Relaxed structures from a DFT study of interstitial O near the interface of amorphous Al2O3 on amorphous InGaZnO4

They can include metastable forms and reference structures, such as a clean host or a free molecule. Learned potentials proposed many of the starting structures, and made any amorphous part.

A periodic cell (Al52Ga20In20O159Zn20, charge -2), relaxed in r2SCAN:
271
Lattice="11 0 0 0 11 0 0 0 25.6374" pbc="T T T"
O 7.551 9.441 0.243
O 0.227 9.871 0.284
Ga 8.265 3.714 0.389
In 2.542 3.923 0.533
Zn 6.853 0.183 0.657
Zn 3.486 0.492 0.67
O 5.72 7.208 0.756
Ga 5.682 5.31 1.109
In 10.928 6.09 1.1
In 3.561 7.498 1.123
O 1.351 7.672 1.148
In 9.374 9.031 1.079
O 5.824 3.166 1.22
O 8.974 5.285 1.158
O 3.825 5.372 1.349
O 3.319 9.771 1.621
O 3.048 2.15 1.653
O 9.048 2.618 1.681
Zn 10.959 2.842 1.675
O 0.373 0.915 1.778
Zn 1.442 9.598 1.853
O 0.921 4.445 2.171
O 5.8 0.224 2.359
Ga 5.818 2.043 2.603
O 9.666 7.493 2.557
O 8.816 10.489 2.589
O 6.411 5.524 2.899
Zn 8.476 5.774 2.997
O 4.324 7.684 3.128
Ga 10.382 0.249 3.163
Ga 2.866 1.986 3.453
O 0.438 9.682 3.535
In 4.316 9.86 3.492
Zn 8.861 2.806 3.588
O 1.13 6.694 3.735
O 7.16 2.007 3.876
O 4.617 2.64 3.911
Zn 5.03 4.644 4.005
Ga 1.367 4.849 3.96
Ga 10.78 7.924 3.973
O 2.942 0.33 4.189
O 1.638 2.978 4.346
O 9.363 4.5 4.293
In 6.082 7.303 4.305
In 7.456 10.873 4.264
Zn 2.936 7.091 4.356
O 6.065 9.369 4.498
O 10.107 1.41 4.566
O 3.24 5.146 4.564
O 7.969 6.89 5.049
Zn 1.638 10.139 5.051
O 3.028 8.823 5.175
Ga 5.762 2.374 5.53
O 6.218 4.184 5.555
Zn 0.124 2.899 5.656
O 8.82 10.075 5.67
O 10.71 8.083 5.768
O 0.866 4.871 5.889
In 8.308 4.978 5.997
O 6.67 0.885 6.05
O 5.089 6.796 6.126
In 2.807 4.012 6.363
O 4.162 2.299 6.573
In 9.836 0.509 6.736
Zn 0.353 6.51 6.741
In 8.753 8.221 6.697
O 0.908 10.724 6.754
In 3.995 8.313 6.969
Zn 2.78 0.891 7.082
O 9.734 2.621 7.073
O 1.509 2.499 7.162
Zn 5.672 5.381 7.395
O 9.467 6.251 7.39
O 4.226 10.401 7.357
O 1.843 7.64 7.598
O 7.454 4.453 7.834
O 7.048 8.804 7.845
In 6.438 10.845 7.808
Ga 0.88 9.233 7.877
O 4.008 4.498 7.997
O 8.481 0.418 8.401
Ga 4.409 2.72 8.53
O 10.172 8.919 8.488
In 8.105 2.584 8.563
O 6.085 1.923 8.657
In 0.301 3.09 8.792
Zn 8.575 5.558 9.043
O 3.337 1.187 9.088
O 4.257 8.343 9.086
O 5.95 6.111 9.276
O 1.989 9.755 9.339
Ga 3.911 10.231 9.265
O 10.951 1.115 9.425
O 9.514 3.878 9.639
Zn 2.309 7.601 9.571
In 6.357 8.145 9.706
O 5.685 10.488 9.924
Zn 1.651 0.544 10.018
O 1.763 3.944 9.977
Ga 10.027 7.976 10.106
O 8.368 7.107 10.224
In 9.391 0.222 10.434
O 4.574 3.418 10.373
Ga 4.75 5.286 10.378
O 0.527 6.975 10.355
Zn 6.034 1.47 10.615
O 7.987 1.769 10.671
O 3.247 6.415 10.763
Ga 2.907 3.032 11.193
O 9.807 9.406 11.308
O 2.197 1.408 11.612
In 1.297 5.405 11.581
In 9.245 3.085 11.707
O 3.471 9.379 11.804
O 5.971 8.472 11.903
O 5.471 5.931 12.027
Zn 7.551 6.385 12.002
Ga 4.288 7.531 11.976
O 0.098 3.698 12.205
O 5.188 1.337 12.315
Zn 5.095 10.393 12.318
O 8.105 4.634 12.398
O 10.124 1.081 12.494
O 2.894 4.246 12.544
Ga 0.953 1.261 12.937
Ga 9.856 8.956 13.143
O 8.345 7.824 13.19
Ga 2.347 9.12 13.279
O 0.609 8.304 13.352
Zn 4.35 4.997 13.494
O 3.312 7.329 13.49
O 0.642 5.682 13.582
Ga 5.924 2.139 13.772
O 7.795 2.248 13.755
Ga 6.726 8.481 13.769
O 1.556 10.771 13.819
O 6.36 10.275 13.939
Al 0.209 4.033 14.008
O 5.92 3.955 14.118
Al 7.839 4.117 14.079
O 0.982 2.444 14.285
Al 0.682 7.041 14.631
O 9.554 10.047 14.585
In 9.359 1.17 14.706
O 9.563 3.847 14.671
O 3.132 9.256 15.031
O 7.581 5.59 15.053
O 5.746 7.549 15.053
O 5.302 1.45 15.417
O 4.162 5.701 15.423
Al 3.727 7.547 15.357
O 10.204 7.387 15.497
Al 1.983 10.476 15.564
Al 6.221 10.925 15.6
O 2.014 6.806 15.717
O 3.06 3.402 15.836
Al 5.913 5.5 15.817
O 0.727 4.287 15.92
Al 1.418 2.507 16.062
Al 2.473 5.075 16.099
Al 8.676 6.567 16.082
Al 9.834 9.069 16.117
O 7.84 0.384 16.161
O 2.291 0.996 16.308
O 8.165 8.32 16.324
O 0.541 9.696 16.299
O 10.549 1.932 16.408
Al 4.482 2.66 16.522
Al 9.932 3.789 16.539
O 5.521 9.617 16.464
O 8.275 3.071 16.83
O 5.639 4 16.842
Al 6.456 8.159 16.834
O 9.366 5.406 17.171
O 6.646 6.401 17.24
O 3.973 7.78 17.311
Al 8.12 1.43 17.515
O 2.803 10.173 17.785
Al 7 3.698 17.883
O 2.379 5.269 17.867
Al 4.42 9.514 17.923
O 1.512 2.595 18.031
Al 1.054 9.595 18
O 4.128 1.976 18.107
Al 2.565 1.023 18.234
Al 2.741 6.949 18.318
O 6.793 2.047 18.445
O 10.365 3.593 18.429
O 10.103 9.154 18.372
O 1.277 7.927 18.484
O 5.545 10.837 18.531
Al 10.874 1.833 18.592
O 0.793 0.197 18.718
O 9.303 0.879 18.656
O 6.528 8.394 18.667
Al 1.147 4.291 18.772
Al 7.108 6.673 19.026
Al 9.388 5.084 19.074
O 7.463 4.758 19.182
Al 10.6 7.531 19.21
Al 5.37 1.471 19.314
O 8.872 6.883 19.252
O 0.157 5.767 19.357
Al 9.416 10.356 19.552
O 4.373 9.173 19.849
Al 6.2 9.792 19.843
O 3.399 6.636 19.936
O 2.845 0.816 20.102
O 0.327 1.907 20.371
O 1.901 4.076 20.42
O 5.921 6.333 20.368
O 7.889 10.155 20.372
Al 1.03 0.212 20.608
O 5.878 2.912 20.621
O 9.564 4.684 20.837
Al 4.74 7.66 20.793
O 5.552 0.464 20.855
O 1.958 9.627 20.894
Al 3.605 10.439 20.924
Al 6.065 4.649 20.963
O 10.897 7.72 20.96
O 10.387 10.451 20.987
Al 2.829 5.431 21.084
Al 10.802 5.939 21.396
Al 1.17 2.869 21.523
O 6.162 8.74 21.5
O 4.278 4.672 21.82
Al 1.534 8.12 21.779
Al 6.522 1.713 21.858
O 1.536 6.222 21.988
O 3.502 7.975 22.102
Al 7.573 9.638 22.062
O 8.224 2.319 22.317
Al 8.963 4.13 22.388
O 7.196 4.822 22.393
O 0.969 0.487 22.463
O 2.59 2.487 22.641
O 0.036 3.611 22.629
O 3.815 10.866 22.739
Al 10.582 10.26 22.771
O 9.774 5.961 22.936
O 9.032 9.093 22.931
O 6.934 0.071 22.995
Al 4.075 3.368 22.994
O 5.544 2.384 23.212
Al 2.422 0.814 23.295
O 0.706 8.862 23.295
Al 9.299 7.462 23.687
Al 4.118 7.846 23.702
Al 5.306 10.781 23.716
Al 6.639 5.725 23.796
O 5.094 6.441 23.817
Al 8.671 1.71 23.924
O 9.983 0.516 24.193
O 7.629 7.147 24.239
Al 0.044 3.823 24.337
O 5.316 9.095 24.285
O 9.237 3.529 24.352
O 4.037 3.465 24.769
O 2.788 8.014 24.815
O 2.086 0.451 24.954
Al 1.002 8.381 25.02
Al 5.663 2.583 25.077
O 5.128 0.749 25.229
O 7.449 1.877 25.231
O 6.699 4.606 25.208
O 0.974 5.066 25.159
O 10.248 7.621 25.206
Al 6.535 8.175 25.199
O 0.556 2.517 25.406
Al 0.391 0.692 25.518

A periodic cell (Al52Ga20In20O159Zn20, charge -1, net moment 1 μB), relaxed in r2SCAN:
271
Lattice="11 0 0 0 11 0 0 0 25.6374" pbc="T T T"
O 7.561 9.444 0.235
O 0.24 9.872 0.286
Ga 8.266 3.735 0.403
In 2.552 3.92 0.536
Zn 6.88 0.189 0.674
Zn 3.501 0.492 0.686
O 5.711 7.195 0.727
Ga 5.686 5.302 1.108
In 10.936 6.094 1.117
In 3.563 7.493 1.131
In 9.384 9.037 1.084
O 5.848 3.162 1.21
O 8.976 5.301 1.164
O 1.358 7.675 1.152
O 3.832 5.366 1.352
O 3.326 9.768 1.623
O 3.064 2.153 1.656
O 9.053 2.624 1.672
Zn 10.964 2.848 1.678
O 0.382 0.923 1.78
Zn 1.45 9.597 1.861
O 0.927 4.447 2.173
O 5.802 0.231 2.356
Ga 5.817 2.049 2.602
O 9.673 7.503 2.561
O 8.814 10.508 2.573
O 6.416 5.53 2.893
Zn 8.479 5.79 3.007
O 4.332 7.685 3.128
Ga 10.383 0.257 3.159
Ga 2.871 1.994 3.457
O 0.437 9.692 3.534
In 4.319 9.864 3.497
Zn 8.862 2.817 3.582
O 1.132 6.701 3.732
O 7.163 2.016 3.87
O 4.622 2.652 3.91
Zn 5.033 4.656 4.002
Ga 1.371 4.857 3.963
Ga 10.785 7.933 3.978
O 2.948 0.338 4.191
O 1.643 2.987 4.349
O 9.372 4.506 4.292
In 6.085 7.311 4.309
In 7.454 10.883 4.257
Zn 2.938 7.1 4.357
O 6.068 9.377 4.501
O 10.109 1.42 4.56
O 3.244 5.157 4.567
O 7.977 6.896 5.039
Zn 1.641 10.151 5.048
O 3.03 8.832 5.174
Ga 5.769 2.387 5.527
O 6.222 4.198 5.552
Zn 0.127 2.914 5.652
O 8.823 10.079 5.653
O 10.719 8.097 5.773
O 0.87 4.883 5.891
O 6.682 0.901 6.049
In 8.313 4.986 5.993
O 5.097 6.809 6.133
In 2.812 4.027 6.365
O 4.168 2.313 6.572
In 9.833 0.521 6.712
Zn 0.355 6.519 6.742
In 8.755 8.233 6.689
O 0.909 10.741 6.75
In 3.996 8.323 6.97
Zn 2.781 0.906 7.076
O 9.74 2.63 7.069
O 1.515 2.512 7.16
Zn 5.676 5.388 7.39
O 9.466 6.266 7.389
O 4.233 10.413 7.356
O 1.848 7.652 7.599
O 7.455 4.462 7.83
O 7.054 8.824 7.845
In 6.438 10.86 7.804
Ga 0.883 9.245 7.866
O 4.011 4.512 8.005
O 8.487 0.429 8.389
In 8.11 2.594 8.549
Ga 4.413 2.731 8.524
O 10.174 8.932 8.48
O 6.089 1.933 8.652
In 0.306 3.101 8.785
Zn 8.57 5.569 9.035
O 3.338 1.202 9.089
O 4.261 8.358 9.093
O 5.955 6.122 9.277
O 1.99 9.768 9.334
Ga 3.91 10.249 9.258
O 10.954 1.14 9.448
O 9.517 3.893 9.63
Zn 2.306 7.617 9.57
In 6.358 8.156 9.696
O 5.675 10.509 9.944
Zn 1.653 0.554 10.017
O 1.77 3.941 9.983
Ga 10.03 7.976 10.084
O 8.367 7.117 10.221
In 9.385 0.223 10.41
O 4.586 3.427 10.373
Ga 4.747 5.297 10.367
O 0.527 6.977 10.355
Zn 6.035 1.506 10.611
O 7.991 1.776 10.667
O 3.245 6.425 10.764
Ga 2.922 3.029 11.192
O 9.81 9.41 11.287
O 2.21 1.405 11.621
In 1.304 5.401 11.568
In 9.248 3.102 11.681
O 3.461 9.391 11.813
O 5.962 8.496 11.908
O 5.469 5.949 12.027
Zn 7.547 6.391 11.987
Ga 4.28 7.55 11.966
O 0.095 3.702 12.206
O 5.186 1.369 12.316
Zn 5.089 10.424 12.27
O 8.089 4.636 12.389
O 10.124 1.09 12.499
O 2.903 4.242 12.547
Ga 0.957 1.265 12.932
Ga 9.859 8.944 13.103
O 8.329 7.831 13.183
Ga 2.35 9.136 13.291
O 0.615 8.307 13.352
Zn 4.356 5.017 13.478
O 3.326 7.348 13.498
O 0.672 5.676 13.581
Ga 6.718 8.519 13.743
Ga 5.92 2.164 13.772
O 7.788 2.27 13.766
O 1.543 10.775 13.835
O 6.338 10.305 13.946
Al 0.206 4.037 14.002
Al 7.845 4.138 14.073
O 5.915 3.976 14.176
O 0.959 2.439 14.293
O 9.534 10.04 14.536
Al 0.689 7.037 14.621
In 9.374 1.17 14.656
O 9.559 3.893 14.673
O 7.55 5.622 15.041
O 5.713 7.733 15.111
O 3.122 9.264 15.065
Al 3.729 7.55 15.345
O 5.299 1.46 15.418
O 4.194 5.718 15.42
O 10.193 7.378 15.465
Al 1.952 10.473 15.579
Al 6.246 10.966 15.58
O 2.02 6.799 15.715
O 3.052 3.398 15.835
Al 5.912 5.396 15.837
O 0.722 4.282 15.929
Al 9.814 9.065 16.039
O 7.867 0.383 16.142
Al 1.399 2.503 16.067
Al 2.471 5.071 16.092
Al 8.673 6.564 16.075
O 2.277 0.992 16.323
O 8.168 8.32 16.341
O 0.495 9.703 16.311
O 10.508 1.929 16.398
Al 4.452 2.63 16.525
Al 9.927 3.8 16.532
O 5.561 9.736 16.622
O 8.263 3.092 16.82
Al 6.456 8.146 16.841
O 5.606 3.958 16.896
O 9.361 5.412 17.173
O 6.625 6.375 17.23
O 3.963 7.764 17.32
Al 8.187 1.439 17.477
O 2.756 10.155 17.803
Al 6.995 3.657 17.898
O 2.38 5.248 17.863
O 1.498 2.586 18.038
Al 4.316 9.427 17.973
Al 0.988 9.58 18.023
O 4.123 1.924 18.11
Al 2.531 1.005 18.248
Al 2.714 6.923 18.321
O 6.798 1.978 18.396
O 10.353 3.585 18.428
O 1.263 7.907 18.478
O 10.114 9.148 18.451
O 5.539 10.766 18.523
Al 10.867 1.834 18.629
O 0.775 0.198 18.733
O 9.3 0.882 18.681
O 6.531 8.353 18.667
Al 1.139 4.283 18.773
Al 7.101 6.629 19.02
Al 9.39 5.072 19.082
O 7.451 4.718 19.194
Al 10.586 7.517 19.234
Al 5.375 1.541 19.322
O 8.857 6.856 19.264
O 0.156 5.754 19.36
Al 9.418 10.36 19.584
O 4.366 9.138 19.841
O 3.385 6.618 19.937
Al 6.225 9.688 19.866
O 2.832 0.797 20.108
O 0.32 1.902 20.393
O 1.896 4.058 20.415
O 5.907 6.297 20.354
O 7.884 10.128 20.379
Al 1.02 0.203 20.628
O 5.901 2.856 20.606
O 5.522 0.384 20.727
O 9.566 4.668 20.842
Al 4.725 7.612 20.805
O 1.942 9.606 20.886
Al 3.584 10.411 20.924
Al 6.07 4.619 20.96
O 10.89 7.696 20.981
O 10.375 10.46 21.023
Al 2.826 5.404 21.081
Al 10.807 5.917 21.415
Al 1.171 2.864 21.537
O 6.17 8.688 21.482
O 4.287 4.628 21.784
Al 1.525 8.106 21.792
Al 6.554 1.672 21.876
O 1.545 6.204 21.996
O 3.5 7.982 22.101
Al 7.573 9.599 22.071
O 8.239 2.299 22.334
Al 8.967 4.131 22.398
O 7.194 4.799 22.386
O 0.983 0.477 22.474
O 2.593 2.486 22.644
O 0.043 3.62 22.637
O 3.827 10.87 22.718
Al 10.585 10.262 22.8
O 6.865 0.048 22.915
O 9.767 5.947 22.947
Al 4.081 3.36 23
O 9.027 9.089 22.952
O 5.546 2.368 23.19
Al 2.434 0.815 23.302
O 0.707 8.855 23.303
Al 9.3 7.452 23.701
Al 4.118 7.818 23.703
Al 5.289 10.758 23.731
Al 6.636 5.716 23.786
O 5.078 6.401 23.76
Al 8.724 1.747 23.953
O 10.001 0.519 24.204
O 7.619 7.143 24.226
Al 0.061 3.838 24.346
O 5.324 9.07 24.269
O 9.25 3.538 24.363
O 4.053 3.455 24.769
O 2.793 8.002 24.815
O 2.107 0.45 24.959
Al 1.008 8.376 25.029
Al 5.678 2.568 25.07
O 5.136 0.738 25.226
O 7.458 1.859 25.214
O 6.709 4.605 25.2
O 0.987 5.078 25.166
O 10.251 7.619 25.213
Al 6.548 8.176 25.204
O 0.573 2.522 25.404
Al 0.413 0.695 25.531

A periodic cell (Al52Ga20In20O159Zn20), relaxed in r2SCAN:
271
Lattice="11 0 0 0 11 0 0 0 25.6374" pbc="T T T"
O 7.586 9.486 0.215
O 0.275 9.897 0.296
Ga 8.285 3.834 0.474
In 2.574 3.953 0.591
Zn 6.904 0.225 0.674
Zn 3.539 0.514 0.681
O 5.713 7.248 0.698
Ga 5.705 5.367 1.133
In 3.576 7.536 1.123
O 1.382 7.703 1.143
In 9.403 9.075 1.086
O 5.886 3.193 1.235
O 8.986 5.384 1.232
In 10.957 6.138 1.153
O 3.854 5.412 1.375
O 3.345 9.794 1.621
O 3.101 2.164 1.671
O 9.077 2.673 1.683
Zn 10.99 2.868 1.7
O 0.413 0.948 1.794
Zn 1.471 9.615 1.875
O 0.948 4.471 2.188
O 5.805 0.254 2.336
Ga 5.826 2.067 2.615
O 9.704 7.566 2.577
O 8.832 10.548 2.566
O 6.425 5.571 2.908
Zn 8.504 5.864 3.078
O 4.346 7.714 3.126
Ga 10.404 0.278 3.168
Ga 2.889 2.009 3.472
In 4.337 9.886 3.497
Zn 8.87 2.842 3.596
O 0.465 9.724 3.55
O 1.137 6.721 3.731
O 7.178 2.026 3.874
O 4.637 2.674 3.924
Zn 5.043 4.679 4.009
Ga 1.383 4.876 3.982
Ga 10.81 7.973 4
O 2.978 0.357 4.21
O 9.401 4.518 4.317
Zn 2.949 7.12 4.344
In 6.092 7.336 4.321
In 7.474 10.902 4.258
O 1.655 3.002 4.352
O 6.087 9.401 4.498
O 10.118 1.437 4.567
O 3.255 5.178 4.583
O 7.998 6.901 5.021
Zn 1.67 10.176 5.063
O 3.043 8.842 5.18
Ga 5.781 2.402 5.537
O 6.234 4.213 5.557
O 8.839 10.082 5.644
Zn 0.135 2.929 5.652
O 10.738 8.114 5.797
O 0.883 4.894 5.904
In 8.322 4.99 6.004
O 6.699 0.917 6.055
O 5.121 6.824 6.145
In 2.823 4.043 6.381
O 4.178 2.328 6.581
In 9.842 0.528 6.702
In 8.764 8.244 6.694
Zn 0.358 6.523 6.755
O 0.917 10.751 6.759
In 3.993 8.321 6.978
Zn 2.79 0.915 7.078
O 9.752 2.634 7.076
O 1.526 2.519 7.159
Zn 5.686 5.389 7.389
O 9.462 6.277 7.395
O 4.245 10.415 7.363
O 1.855 7.65 7.604
O 7.459 4.456 7.835
In 6.436 10.864 7.801
O 7.063 8.834 7.852
Ga 0.882 9.242 7.856
O 4.023 4.519 8.031
O 8.49 0.426 8.379
In 8.114 2.587 8.544
Ga 4.417 2.727 8.529
O 10.176 8.936 8.485
O 6.092 1.927 8.656
In 0.308 3.094 8.779
Zn 8.569 5.563 9.037
O 3.336 1.202 9.092
O 4.266 8.357 9.102
O 5.963 6.117 9.28
O 1.992 9.761 9.329
Ga 3.91 10.248 9.259
O 10.948 1.145 9.47
O 9.521 3.89 9.628
Zn 2.3 7.62 9.576
In 6.362 8.148 9.692
Zn 1.648 0.544 10.012
O 1.775 3.92 9.984
O 5.665 10.512 9.974
Ga 10.029 7.96 10.075
O 8.364 7.104 10.229
Ga 4.735 5.287 10.342
In 9.374 0.199 10.388
O 4.59 3.414 10.384
O 0.523 6.961 10.351
Zn 6.032 1.526 10.616
O 7.99 1.76 10.667
O 3.237 6.411 10.759
Ga 2.924 3.006 11.195
O 9.795 9.393 11.278
O 2.214 1.381 11.625
In 1.296 5.374 11.552
In 9.257 3.084 11.657
O 3.452 9.375 11.812
O 5.953 8.481 11.912
O 5.46 5.932 12.021
Zn 7.537 6.353 11.976
Ga 4.268 7.538 11.953
O 0.098 3.664 12.206
Zn 5.096 10.413 12.205
O 5.172 1.361 12.317
O 8.067 4.59 12.384
O 10.112 1.068 12.511
O 2.889 4.217 12.555
Ga 0.949 1.25 12.921
Ga 9.847 8.918 13.082
O 8.318 7.793 13.189
O 0.613 8.3 13.341
Ga 2.35 9.136 13.294
Zn 4.351 5.003 13.453
O 3.325 7.345 13.495
O 0.644 5.653 13.555
Ga 6.71 8.502 13.728
Ga 5.894 2.146 13.774
O 7.76 2.234 13.815
O 1.534 10.763 13.845
O 6.337 10.29 13.935
Al 0.194 4.013 13.999
Al 7.837 4.102 14.067
O 5.897 3.951 14.21
O 0.933 2.407 14.297
O 9.491 10.009 14.514
In 9.388 1.147 14.649
Al 0.694 7.013 14.586
O 9.542 3.878 14.681
O 7.524 5.594 15.031
O 3.099 9.242 15.098
O 5.683 7.83 15.155
Al 3.711 7.511 15.324
O 5.277 1.413 15.424
O 4.206 5.692 15.399
O 10.201 7.348 15.436
Al 6.284 10.974 15.532
Al 1.921 10.457 15.588
O 2.012 6.752 15.689
O 3.041 3.363 15.838
Al 5.894 5.266 15.828
O 0.709 4.256 15.918
Al 8.705 6.508 16.021
Al 9.788 9.028 15.997
Al 1.378 2.48 16.064
Al 2.458 5.033 16.077
O 7.868 0.336 16.171
O 2.275 0.977 16.331
O 8.168 8.243 16.335
O 0.442 9.701 16.307
O 10.493 1.91 16.402
Al 4.411 2.554 16.537
Al 9.911 3.767 16.536
O 5.617 9.737 16.705
Al 6.475 8.02 16.838
O 8.239 3.053 16.853
O 5.569 3.872 16.922
O 9.339 5.379 17.171
O 6.568 6.266 17.238
O 3.905 7.681 17.291
Al 8.148 1.403 17.502
O 2.673 10.135 17.794
Al 6.972 3.618 17.916
O 2.357 5.194 17.851
O 1.476 2.565 18.042
Al 4.131 9.28 17.969
Al 0.909 9.564 18.024
O 5.551 10.506 18.03
O 4.112 1.859 18.142
Al 2.482 0.993 18.261
Al 2.652 6.856 18.322
O 6.74 1.923 18.424
O 10.338 3.572 18.433
O 1.233 7.888 18.452
O 10.086 9.128 18.472
Al 10.837 1.825 18.645
O 6.544 8.267 18.63
O 0.723 0.186 18.739
O 9.272 0.886 18.7
Al 1.125 4.25 18.787
Al 7.088 6.56 19.019
Al 9.395 5.045 19.096
O 7.42 4.655 19.241
Al 10.562 7.497 19.229
O 8.841 6.808 19.268
Al 5.325 1.662 19.418
O 0.159 5.743 19.356
Al 9.405 10.358 19.586
O 4.314 9.045 19.739
Al 6.184 9.625 19.755
O 3.362 6.571 19.923
O 2.75 0.83 20.108
O 5.33 0.18 20.333
O 7.832 10.121 20.289
O 0.279 1.913 20.406
O 1.879 4.038 20.432
O 5.896 6.278 20.361
Al 0.998 0.21 20.634
O 5.95 2.796 20.715
Al 4.697 7.585 20.784
Al 3.605 10.438 20.827
O 9.589 4.67 20.858
O 1.946 9.619 20.867
Al 6.085 4.628 21.001
O 10.891 7.705 20.967
O 10.343 10.474 21.037
Al 2.813 5.383 21.091
Al 10.82 5.937 21.409
O 6.127 8.701 21.413
Al 1.148 2.849 21.565
O 4.293 4.609 21.773
Al 1.526 8.127 21.785
O 1.545 6.211 21.997
Al 7.529 9.63 21.989
Al 6.719 1.858 22.072
O 3.492 7.981 22.081
O 8.372 2.375 22.449
O 7.221 4.809 22.41
O 0.976 0.508 22.47
Al 9.04 4.209 22.456
O 3.851 10.925 22.639
O 6.779 0.132 22.737
O 2.602 2.512 22.667
O 0.048 3.641 22.684
Al 10.566 10.298 22.814
O 9.771 5.989 22.94
O 8.97 9.145 22.932
Al 4.074 3.406 23.058
Al 2.449 0.823 23.278
O 5.602 2.507 23.261
O 0.683 8.877 23.292
O 5.078 6.404 23.728
Al 9.301 7.505 23.692
Al 4.131 7.835 23.681
Al 5.277 10.791 23.683
Al 6.646 5.742 23.803
Al 8.851 1.851 24.084
O 7.626 7.171 24.219
O 5.361 9.1 24.203
O 10.049 0.551 24.25
Al 0.124 3.88 24.395
O 9.311 3.626 24.468
O 4.055 3.486 24.818
O 2.812 8.051 24.795
O 2.149 0.456 24.941
Al 1.02 8.405 25.025
Al 5.702 2.613 25.117
O 5.157 0.765 25.184
O 7.487 1.874 25.222
O 6.732 4.657 25.236
O 1.027 5.13 25.201
O 10.254 7.66 25.208
Al 6.57 8.227 25.188
O 0.631 2.547 25.428
Al 0.474 0.714 25.555
